Relaxed structures: Pm-3m SmRh(110) on P63/mcm Sc5Si3(10-10)

8 cells of SmRh(110) on 3 of Sc5Si3(10-10), with [1-10] along [1-213]; the film is strained by +2.9% and −1.6% in the plane and −0.4% along its normal. The learned potential PET-MAD placed the film on the substrate, for up to three pairs of terminations. DFT then relaxed up to 6 Å on each side of the interface, with the rest of the substrate held and the rest of the film rigid, and the same atoms of each slab alone.

The interface (40 Rh, 60 Sc, 36 Si and 40 Sm atoms), relaxed in r2SCAN+rVV10:
176
Lattice="5.8256 7.8823 0 -11.6513 7.8823 0 0 0 38.4" pbc="T T F"
Si 1.465 2.266 7.399
Si -7.272 5.614 7.402
Si -1.446 5.614 7.402
Si -4.36 10.148 7.399
Si 1.465 10.148 7.399
Si -7.272 13.496 7.402
Sc 0 0.005 7.869
Sc -8.739 7.878 7.869
Sc -5.826 7.887 7.869
Sc -2.913 7.878 7.869
Sc 0 7.887 7.869
Sc 2.912 7.878 7.869
Sc -1.463 3.013 8.274
Sc -4.379 4.866 8.269
Sc 1.447 4.866 8.269
Sc -7.289 10.896 8.274
Sc -1.463 10.896 8.274
Sc -4.379 12.748 8.269
Sc 1.455 2.033 10.06
Sc -7.28 5.85 10.062
Sc -1.454 5.85 10.062
Si -10.199 6.99 10.066
Si -4.373 6.99 10.066
Si 1.452 6.99 10.066
Si -7.283 8.772 10.067
Si -1.458 8.772 10.067
Si 4.368 8.772 10.067
Sc -4.37 9.915 10.06
Sc 1.455 9.915 10.06
Sc -7.28 13.732 10.062
Sc -1.458 2.998 11.72
Sc -4.367 4.886 11.72
Sc 1.458 4.886 11.72
Sc -7.284 10.881 11.72
Sc -1.458 10.881 11.72
Sc -4.367 12.768 11.72
Sc 0 0 12.323
Sc -8.739 7.882 12.323
Sc -5.826 7.882 12.323
Sc -2.913 7.882 12.323
Sc 0 7.882 12.323
Sc 2.913 7.882 12.323
Si 1.456 2.386 12.741
Si -7.282 5.497 12.741
Si -1.456 5.497 12.741
Si -4.369 10.268 12.741
Si 1.456 10.268 12.741
Si -7.282 13.379 12.741
Si -1.456 1.555 14.18
Si -4.369 6.327 14.18
Si 1.456 6.327 14.18
Si -7.282 9.438 14.18
Si -1.456 9.438 14.18
Si -4.369 14.209 14.18
Sc -0.003 11.822 14.546
Sc -2.92 3.939 14.62
Sc 0.001 3.948 14.624
Sc 2.911 3.946 14.561
Sc -5.83 11.832 14.628
Sc -2.909 11.82 14.615
Sc -7.276 6.934 15.222
Sc -1.456 6.93 15.203
Sc 4.354 6.926 15.231
Sc -10.197 8.841 15.221
Sc 1.447 8.828 15.219
Sc -4.381 8.85 15.191
Si -1.439 4.817 16.84
Sc -4.429 5.959 16.83
Si -4.322 10.973 16.822
Sc -1.5 1.886 16.87
Si -4.48 3.087 16.857
Si 1.55 3.123 16.861
Sc 1.448 5.983 16.906
Sc -7.297 9.788 16.864
Sc -1.452 9.798 16.86
Si -7.367 12.657 16.857
Si -1.339 12.655 16.859
Sc -4.377 13.878 16.87
Sc -7.347 6.896 18.542
Sc -10.216 8.834 18.51
Sc 4.438 6.91 18.58
Sc 1.528 8.849 18.631
Sc -4.46 8.851 18.601
Sc -1.556 6.899 18.793
Sc -2.924 3.938 18.952
Sc 0.024 3.904 18.985
Sc -5.795 11.751 18.951
Sc -2.874 12.068 19.006
Sc -8.702 11.842 19.271
Si -4.418 6.299 19.422
Si -1.929 9.559 19.419
Sc 0.003 11.684 19.361
Si -7.172 9.448 19.527
Si -4.464 14.191 19.537
Si -1.666 1.579 19.64
Si 1.223 6.233 19.651
Rh 0.01 0.113 20.701
Rh -3.009 7.839 20.845
Rh 2.08 10.299 20.971
Rh -0.628 5.834 21.183
Rh 1.943 4.59 21.471
Rh -9.058 6.145 21.517
Sm -6.234 7.235 21.644
Rh -6.383 10.362 21.625
Rh -0.877 12.18 21.646
Sm 2.815 7.5 21.695
Sm -0.341 8.84 21.688
Sm -9.204 9.187 21.699
Sm -3.436 10.756 21.773
Sm -6.305 13.126 21.783
Sm -0.585 3.082 21.922
Sm -3.507 5.121 21.91
Sm 0.858 5.355 23.994
Sm -2.114 7.239 24.075
Rh -7.857 8.161 24.092
Sm 0.841 11.075 24.091
Sm -7.912 11.187 24.106
Rh -4.955 12.082 24.135
Sm -2.057 13.08 24.078
Sm -4.94 15.11 24.058
Rh 0.944 2.286 24.209
Rh -1.99 4.243 24.245
Rh -5.011 6.194 24.18
Rh 3.812 6.226 24.154
Rh 0.957 8.189 24.212
Sm -5.029 9.157 24.193
Rh -2.005 10.11 24.178
Sm 3.786 9.188 24.27
Sm -0.58 3.244 26.549
Rh 2.333 4.229 26.549
Sm -3.493 5.214 26.549
Rh -0.58 6.199 26.549
Sm -6.405 7.185 26.549
Sm 2.333 7.185 26.549
Rh -3.492 8.17 26.549
Rh 5.246 8.17 26.549
Sm -9.318 9.155 26.549
Sm -0.58 9.155 26.549
Rh -6.405 10.141 26.549
Rh 2.333 10.14 26.549
Sm -3.492 11.126 26.549
Rh -0.58 12.111 26.549
Sm -6.405 13.096 26.549
Rh -3.492 14.082 26.549
Sm 0.879 5.213 28.878
Sm -2.034 7.184 28.878
Sm -4.947 9.155 28.878
Sm 3.791 9.155 28.878
Sm -7.86 11.125 28.878
Sm 0.879 11.125 28.878
Sm -2.034 13.096 28.878
Sm -4.947 15.066 28.878
Rh 0.875 2.258 28.965
Rh -2.038 4.228 28.965
Rh -4.95 6.199 28.965
Rh 3.788 6.199 28.965
Rh -7.863 8.169 28.965
Rh 0.875 8.17 28.965
Rh -2.038 10.14 28.965
Rh -4.95 12.111 28.965
Rh 2.333 4.225 31.02
Rh -0.58 6.195 31.02
Rh -3.493 8.166 31.02
Rh 5.246 8.166 31.02
Rh -6.406 10.137 31.02
Rh 2.333 10.137 31.02
Rh -0.58 12.107 31.02
Rh -3.493 14.078 31.02
Sm -0.578 3.248 31.265
Sm -3.491 5.219 31.265
Sm -6.403 7.189 31.265
Sm 2.335 7.189 31.265
Sm -9.316 9.16 31.265
Sm -0.578 9.16 31.265
Sm -3.491 11.13 31.265
Sm -6.403 13.101 31.265

The strained slab of Pm-3m SmRh(110) alone (40 Rh and 40 Sm atoms), relaxed in r2SCAN+rVV10:
80
Lattice="5.8256 7.8823 0 -11.6513 7.8823 0 0 0 23.04" pbc="T T F"
Sm -0.567 3.277 6.598
Sm -3.48 5.247 6.598
Sm -6.393 7.218 6.598
Sm 2.346 7.218 6.598
Sm -9.306 9.188 6.598
Sm -0.567 9.188 6.598
Sm -3.48 11.159 6.598
Sm -6.393 13.129 6.598
Rh 2.346 4.262 6.957
Rh -0.567 6.233 6.957
Rh -3.48 8.203 6.957
Rh 5.259 8.203 6.957
Rh -6.392 10.174 6.957
Rh 2.346 10.174 6.957
Rh -0.567 12.145 6.957
Rh -3.48 14.115 6.957
Rh 0.889 2.291 9.015
Rh -2.024 4.261 9.015
Rh -4.936 6.232 9.015
Rh 3.802 6.232 9.015
Rh -7.849 8.203 9.015
Rh 0.889 8.203 9.015
Rh -2.024 10.173 9.015
Rh -4.936 12.144 9.015
Sm 0.889 5.247 9.11
Sm -2.024 7.217 9.11
Sm -4.937 9.188 9.11
Sm 3.802 9.188 9.11
Sm -7.85 11.158 9.11
Sm 0.889 11.158 9.11
Sm -2.024 13.129 9.11
Sm -4.937 15.099 9.11
Sm -0.568 3.275 11.52
Rh 2.345 4.26 11.52
Sm -3.481 5.245 11.52
Rh -0.568 6.231 11.52
Sm -6.393 7.216 11.52
Sm 2.345 7.216 11.52
Rh -3.481 8.201 11.52
Rh 5.258 8.201 11.52
Sm -9.306 9.187 11.52
Sm -0.568 9.187 11.52
Rh -6.393 10.172 11.52
Rh 2.345 10.172 11.52
Sm -3.481 11.157 11.52
Rh -0.568 12.143 11.52
Sm -6.393 13.128 11.52
Rh -3.481 14.113 11.52
Sm 0.891 5.245 13.849
Sm -2.022 7.215 13.849
Sm -4.935 9.186 13.849
Sm 3.803 9.186 13.849
Sm -7.848 11.157 13.849
Sm 0.891 11.157 13.849
Sm -2.022 13.127 13.849
Sm -4.935 15.098 13.849
Rh 0.887 2.289 13.936
Rh -2.026 4.26 13.936
Rh -4.939 6.23 13.936
Rh 3.8 6.23 13.936
Rh -7.851 8.201 13.936
Rh 0.887 8.201 13.936
Rh -2.026 10.171 13.936
Rh -4.939 12.142 13.936
Rh 2.345 4.256 15.991
Rh -0.568 6.227 15.991
Rh -3.481 8.197 15.991
Rh 5.258 8.197 15.991
Rh -6.394 10.168 15.991
Rh 2.345 10.168 15.991
Rh -0.568 12.139 15.991
Rh -3.481 14.109 15.991
Sm -0.566 3.28 16.236
Sm -3.479 5.25 16.236
Sm -6.391 7.221 16.236
Sm 2.347 7.221 16.236
Sm -9.304 9.191 16.236
Sm -0.566 9.191 16.236
Sm -3.479 11.162 16.236
Sm -6.391 13.132 16.236

The interface (40 Rh, 60 Sc, 36 Si and 40 Sm atoms), relaxed in r2SCAN+rVV10:
176
Lattice="5.8256 7.8823 0 -11.6513 7.8823 0 0 0 38.4" pbc="T T F"
Sc -7.286 6.184 7.401
Sc -1.46 6.184 7.401
Sc 4.365 6.184 7.401
Sc -10.192 9.587 7.405
Sc -4.367 9.587 7.405
Sc 1.459 9.587 7.405
Si -10.202 6.909 7.507
Si -4.376 6.909 7.507
Si 1.449 6.909 7.507
Si -7.279 8.856 7.511
Si -1.453 8.856 7.511
Si 4.372 8.856 7.511
Sc -1.456 2.974 9.124
Sc -4.367 4.911 9.123
Sc 1.458 4.911 9.123
Sc -7.281 10.856 9.124
Sc -1.456 10.856 9.124
Sc -4.367 12.793 9.123
Sc -11.65 7.881 9.719
Sc -8.738 7.886 9.715
Sc -5.824 7.881 9.719
Sc -2.912 7.886 9.715
Sc 0.001 7.881 9.719
Sc 2.914 7.886 9.715
Si -7.281 5.477 10.047
Si -1.455 5.477 10.047
Si -7.281 13.359 10.047
Si 1.457 2.407 10.054
Si -4.368 10.289 10.054
Si 1.457 10.289 10.054
Si -1.454 1.555 11.578
Si -4.364 6.327 11.574
Si 1.461 6.327 11.574
Si -7.28 9.438 11.578
Si -1.454 9.438 11.578
Si -4.364 14.209 11.574
Sc -5.824 3.943 11.966
Sc -2.911 3.94 11.966
Sc 0.002 3.943 11.966
Sc -8.737 11.822 11.966
Sc -5.824 11.825 11.966
Sc -2.911 11.823 11.966
Sc -7.282 6.93 12.585
Sc -1.456 6.93 12.585
Sc 4.369 6.93 12.585
Sc -10.195 8.834 12.585
Sc -4.369 8.834 12.585
Sc 1.456 8.834 12.585
Sc -1.456 1.904 14.234
Si -4.369 3.111 14.234
Si 1.456 3.111 14.234
Si -1.456 4.772 14.234
Sc -4.369 5.978 14.234
Sc 1.456 5.978 14.234
Sc -7.282 9.786 14.234
Sc -1.456 9.786 14.234
Si -4.369 10.993 14.234
Si -7.282 12.654 14.234
Si -1.456 12.654 14.234
Sc -4.369 13.861 14.234
Sc -7.282 6.87 15.91
Sc -1.385 6.948 15.877
Sc 4.362 6.939 15.887
Sc -10.174 8.821 15.873
Sc -4.402 8.834 15.878
Sc 1.484 8.889 15.925
Sc -0.015 3.908 16.446
Sc 2.897 3.976 16.462
Sc -2.896 4.073 16.494
Sc -5.833 11.721 16.504
Sc -2.929 11.808 16.556
Sc 0.013 11.768 16.584
Si -4.478 6.351 16.906
Si 1.406 6.389 16.884
Si -7.334 9.374 16.859
Si -1.428 9.443 16.945
Si -4.464 14.17 16.941
Si -1.598 1.58 16.953
Si 1.419 2.478 18.272
Si -7.193 13.329 18.266
Si -7.29 5.426 18.429
Si -1.33 5.546 18.36
Si 1.739 10.326 18.389
Si -4.427 10.187 18.535
Sc -2.872 7.819 18.619
Sc 0.016 0.081 18.742
Sc -8.789 7.873 18.763
Sc 2.942 7.713 18.879
Sc -5.904 7.884 18.856
Sc 0.081 8.138 19.016
Sc 1.406 5.048 19.206
Sc -7.613 10.783 19.179
Sc -4.201 5.034 19.329
Sc -1.254 2.992 19.373
Sc -4.435 12.727 19.397
Sc -1.785 10.748 19.554
Rh 1.21 1.765 20.527
Rh -7.461 13.528 20.553
Rh -7.663 8.634 20.918
Rh 1.616 7.158 21.172
Rh -1.075 8.968 21.328
Sm -1.146 6.113 21.419
Sm -6.925 5.552 21.455
Sm 1.583 10.392 21.484
Sm -3.941 8.505 21.634
Rh -3.483 11.726 21.68
Rh -4.059 5.462 21.837
Sm -10.078 6.867 21.83
Sm 4.517 8.407 21.798
Sm -6.267 10.88 21.811
Rh -1.025 3.298 21.877
Sm 2.073 4.151 21.961
Sm -2.161 10.512 23.901
Rh -2.379 7.502 24.019
Sm 0.524 8.297 23.959
Sm -8.08 8.582 23.961
Sm 0.49 2.461 24.14
Sm -2.419 4.491 24.122
Rh 0.496 5.421 24.099
Rh -8.14 5.654 24.096
Sm 3.489 6.405 24.063
Rh 3.256 9.442 24.098
Rh -5.124 9.559 24.132
Rh 0.581 11.412 24.11
Sm -5.24 6.542 24.193
Rh -8.065 11.442 24.245
Sm -5.11 12.486 24.221
Rh -5.319 15.391 24.259
Sm -0.884 0.602 26.515
Sm -3.797 2.572 26.515
Rh -0.884 3.558 26.515
Sm -6.71 4.543 26.515
Sm 2.028 4.543 26.515
Rh -3.797 5.528 26.515
Sm -9.623 6.513 26.515
Sm -0.884 6.513 26.515
Rh -6.71 7.499 26.515
Rh 2.028 7.499 26.515
Sm -3.797 8.484 26.515
Rh -9.623 9.469 26.515
Rh -0.884 9.469 26.515
Sm -6.71 10.454 26.515
Rh -3.797 11.44 26.515
Rh -6.71 13.41 26.515
Sm 0.574 2.572 28.844
Sm -2.339 4.542 28.844
Sm -5.252 6.513 28.844
Sm 3.487 6.513 28.844
Sm -8.165 8.483 28.844
Sm 0.574 8.483 28.844
Sm -2.339 10.454 28.844
Sm -5.252 12.424 28.844
Rh -2.342 1.586 28.931
Rh -5.255 3.557 28.931
Rh -8.168 5.528 28.931
Rh 0.571 5.528 28.931
Rh -11.081 7.498 28.931
Rh -2.342 7.498 28.931
Rh -5.255 9.469 28.931
Rh -8.168 11.439 28.931
Rh -0.885 3.554 30.986
Rh -3.798 5.524 30.986
Rh -6.71 7.495 30.986
Rh 2.028 7.495 30.986
Rh -9.623 9.465 30.986
Rh -0.885 9.465 30.986
Rh -3.798 11.436 30.986
Rh -6.71 13.407 30.986
Sm -0.883 0.606 31.231
Sm -3.795 2.577 31.231
Sm -6.708 4.547 31.231
Sm 2.03 4.547 31.231
Sm -9.621 6.518 31.231
Sm -0.883 6.518 31.231
Sm -3.795 8.489 31.231
Sm -6.708 10.459 31.231

The interface (40 Rh, 60 Sc, 36 Si and 40 Sm atoms), relaxed in r2SCAN+rVV10:
176
Lattice="5.8256 7.8823 0 -11.6513 7.8823 0 0 0 38.4" pbc="T T F"
Sc -1.455 2.879 7.59
Sc -4.37 5.008 7.589
Sc 1.456 5.008 7.589
Sc -7.281 10.761 7.59
Sc -1.455 10.762 7.59
Sc -4.37 12.89 7.589
Sc -11.648 7.882 8.136
Sc -8.74 7.884 8.135
Sc -5.822 7.882 8.136
Sc -2.914 7.884 8.135
Sc 0.004 7.882 8.136
Sc 2.912 7.884 8.135
Si 1.458 2.413 8.288
Si -7.278 5.47 8.28
Si -1.453 5.47 8.28
Si -4.368 10.296 8.288
Si 1.458 10.296 8.288
Si -7.278 13.352 8.28
Si -1.455 1.544 9.937
Si -4.369 6.341 9.935
Si 1.457 6.341 9.935
Si -7.28 9.427 9.937
Si -1.455 9.427 9.937
Si -4.369 14.223 9.935
Sc -5.825 3.943 10.305
Sc -2.912 3.942 10.305
Sc 0.001 3.943 10.305
Sc 2.913 3.942 10.305
Sc -5.825 11.826 10.305
Sc -2.912 11.825 10.305
Sc -7.283 6.906 10.934
Sc -1.457 6.906 10.934
Sc 4.369 6.906 10.934
Sc -10.196 8.86 10.936
Sc -4.37 8.86 10.936
Sc 1.455 8.86 10.936
Sc -1.456 1.904 12.585
Si -4.369 3.111 12.585
Si 1.456 3.111 12.585
Si -1.456 4.772 12.585
Sc -4.369 5.978 12.585
Sc 1.456 5.978 12.585
Sc -7.282 9.786 12.585
Sc -1.456 9.786 12.585
Si -4.369 10.993 12.585
Si -7.282 12.654 12.585
Si -1.456 12.654 12.585
Sc -4.369 13.861 12.585
Sc -7.282 6.93 14.233
Sc -1.456 6.93 14.233
Sc 4.369 6.93 14.233
Sc -10.195 8.834 14.233
Sc -4.369 8.834 14.233
Sc 1.456 8.834 14.233
Sc -0.001 3.94 14.847
Sc -5.816 11.817 14.819
Sc -2.913 11.825 14.822
Sc -0.01 11.827 14.819
Sc -2.92 3.914 14.866
Sc 2.919 3.971 14.866
Si -1.411 1.579 15.272
Si -4.378 6.327 15.276
Si 1.405 6.303 15.271
Si -7.279 9.438 15.276
Si -1.444 9.44 15.3
Si -4.387 14.207 15.3
Si 1.485 2.412 16.7
Si -7.303 5.471 16.651
Si -1.483 5.469 16.7
Si -4.347 10.293 16.651
Si 1.378 10.282 16.692
Si -7.202 13.364 16.691
Sc 2.912 7.88 16.932
Sc -0.008 0.068 17.161
Sc 0.005 7.817 17.162
Sc -8.733 7.888 17.176
Sc -5.827 7.884 17.153
Sc -2.921 7.873 17.175
Sc -4.415 4.899 17.727
Sc -7.239 10.864 17.727
Sc -1.403 3.001 17.834
Sc 1.399 4.88 17.832
Sc -1.484 10.875 17.835
Sc -4.344 12.771 17.836
Sc -7.364 5.95 19.194
Sc -4.285 9.814 19.194
Si 1.941 7.047 19.296
Si -10.332 7.084 19.348
Si -1.326 8.681 19.348
Si 3.881 8.717 19.296
Sc 1.268 9.716 19.342
Sc -7.1 13.928 19.339
Sc -1.746 5.793 19.371
Sc -9.909 9.971 19.37
Si -4.405 6.903 19.522
Si -7.25 8.859 19.522
Rh -0.004 3.943 20.313
Rh -2.909 11.813 20.548
Rh -5.829 7.88 21.193
Sm -2.535 3.079 21.431
Sm -5.687 4.734 21.391
Sm 2.531 4.797 21.432
Rh 2.923 7.869 21.383
Rh -0.219 9.859 21.442
Sm -5.968 11.029 21.39
Rh -5.627 13.789 21.448
Sm 0.014 0.881 21.601
Rh -3.107 5.981 21.615
Sm -0.013 7.003 21.599
Rh -8.547 9.775 21.615
Sm -8.668 6.887 21.704
Sm -2.991 8.865 21.707
Rh -1.472 1.936 23.932
Rh -4.364 3.941 23.881
Rh 1.47 5.942 23.932
Sm 4.322 6.809 23.873
Sm 1.5 8.951 23.868
Sm -1.464 10.876 23.938
Rh -7.29 11.817 23.88
Sm -4.367 12.766 23.938
Sm 1.424 2.938 23.956
Sm -1.425 4.939 23.953
Rh -7.234 5.88 23.988
Sm -4.436 6.856 23.962
Rh -10.162 7.861 23.998
Rh -1.492 7.897 23.999
Sm -7.219 8.901 23.96
Rh -4.422 9.879 23.989
Sm -0.002 0.982 26.353
Sm -2.915 2.952 26.353
Rh -0.002 3.938 26.353
Sm -5.827 4.923 26.353
Sm 2.911 4.923 26.353
Rh -2.915 5.908 26.353
Sm -8.74 6.893 26.353
Sm -0.002 6.893 26.353
Rh -5.828 7.879 26.353
Rh 2.911 7.879 26.353
Sm -2.915 8.864 26.353
Rh -8.74 9.849 26.353
Rh -0.002 9.849 26.353
Sm -5.827 10.835 26.353
Rh -2.915 11.82 26.353
Rh -5.827 13.79 26.353
Sm 1.456 2.952 28.682
Sm -1.456 4.922 28.682
Sm -4.369 6.893 28.682
Sm 4.369 6.893 28.682
Sm -7.282 8.863 28.682
Sm 1.456 8.863 28.682
Sm -1.456 10.834 28.682
Sm -4.369 12.804 28.682
Rh -1.46 1.967 28.769
Rh -4.373 3.937 28.769
Rh -7.285 5.908 28.769
Rh 1.453 5.908 28.769
Rh -10.198 7.878 28.769
Rh -1.46 7.878 28.769
Rh -4.373 9.849 28.769
Rh -7.285 11.819 28.769
Rh -0.002 3.934 30.824
Rh -2.915 5.904 30.824
Rh -5.828 7.875 30.824
Rh 2.911 7.875 30.824
Rh -8.741 9.845 30.824
Rh -0.002 9.845 30.824
Rh -2.915 11.816 30.824
Rh -5.828 13.787 30.824
Sm 0 0.986 31.069
Sm -2.913 2.957 31.069
Sm -5.826 4.927 31.069
Sm 2.913 4.927 31.069
Sm -8.738 6.898 31.069
Sm 0 6.898 31.069
Sm -2.913 8.869 31.069
Sm -5.826 10.839 31.069
